Relaxed surfaces of OSc2Cd2 (P4/nmm)

Miller indices refer to the conventional cell with roughly a = 3.5 Å, c = 14.4 Å. A slab's termination, or an adsorbate's site, needn't be the most stable one. Unless it was free, the lattice is the bulk crystal's, which may come from another functional.

A (001) slab (4 Cd, 2 O and 4 Sc atoms, net moment 1.3 μB), relaxed in r2SCAN+rVV10 with the first 3 atoms held:
10
Lattice="3.6632 0 0 0 3.6632 0 0 0 26.688" pbc="T T F"
Cd 2.747 2.747 12.112
Sc 0.916 0.916 13.804
Cd 2.747 2.747 15.26
Cd 0.916 0.916 7.193
Sc 2.747 2.747 8.775
Cd 0.916 0.916 10.553
Sc 0.916 0.916 17.249
O 2.747 0.916 18.296
O 0.916 2.747 18.296
Sc 2.747 2.747 19.129

A (104) slab (20 Cd, 10 O and 20 Sc atoms, net moment 3.9 μB), relaxed in r2SCAN+rVV10:
50
Lattice="3.6632 0 0 0 20.1509 0 0 0 26.2161" pbc="T T F"
O 2.747 19.42 7.294
Cd 0.916 14.687 7.668
Sc 2.747 17.439 7.979
Sc 0.916 20.012 8.003
Cd 0.916 9.695 8.101
Sc 2.747 12.274 8.089
Sc 0.916 4.928 8.196
Cd 2.747 7.32 8.161
Cd 2.747 2.559 8.259
O 0.916 18.095 8.626
O 2.747 16.785 9.91
Cd 0.916 11.987 10.377
Sc 2.747 9.657 10.508
Sc 2.747 14.76 10.486
Sc 0.916 2.407 10.586
Cd 0.916 7.214 10.649
Sc 0.916 17.441 10.624
Cd 2.747 0.078 10.742
Cd 2.747 4.882 10.71
O 0.916 15.449 11.16
O 2.747 14.138 12.455
Cd 0.916 9.426 12.848
Cd 2.747 2.24 13.103
Cd 0.916 4.592 13.113
Sc 2.747 7.083 13.128
Sc 2.747 12.158 13.075
Sc 0.916 14.825 13.141
Sc 0.916 19.901 13.089
Cd 2.747 17.557 13.368
O 0.916 12.846 13.761
O 2.747 11.535 15.056
Cd 0.916 1.951 15.506
Cd 0.916 6.754 15.475
Sc 2.747 4.425 15.63
Sc 2.747 9.543 15.592
Cd 2.747 19.769 15.567
Sc 0.916 12.223 15.73
Sc 0.916 17.326 15.708
Cd 2.747 14.996 15.839
O 0.916 10.198 16.306
O 2.747 8.888 17.59
Sc 2.747 1.904 18.02
Cd 0.916 4.274 17.957
Sc 0.916 14.71 18.127
Cd 2.747 17.288 18.115
Cd 0.916 19.664 18.055
Sc 2.747 6.972 18.213
Sc 0.916 9.544 18.237
Cd 2.747 12.297 18.548
O 0.916 7.564 18.923
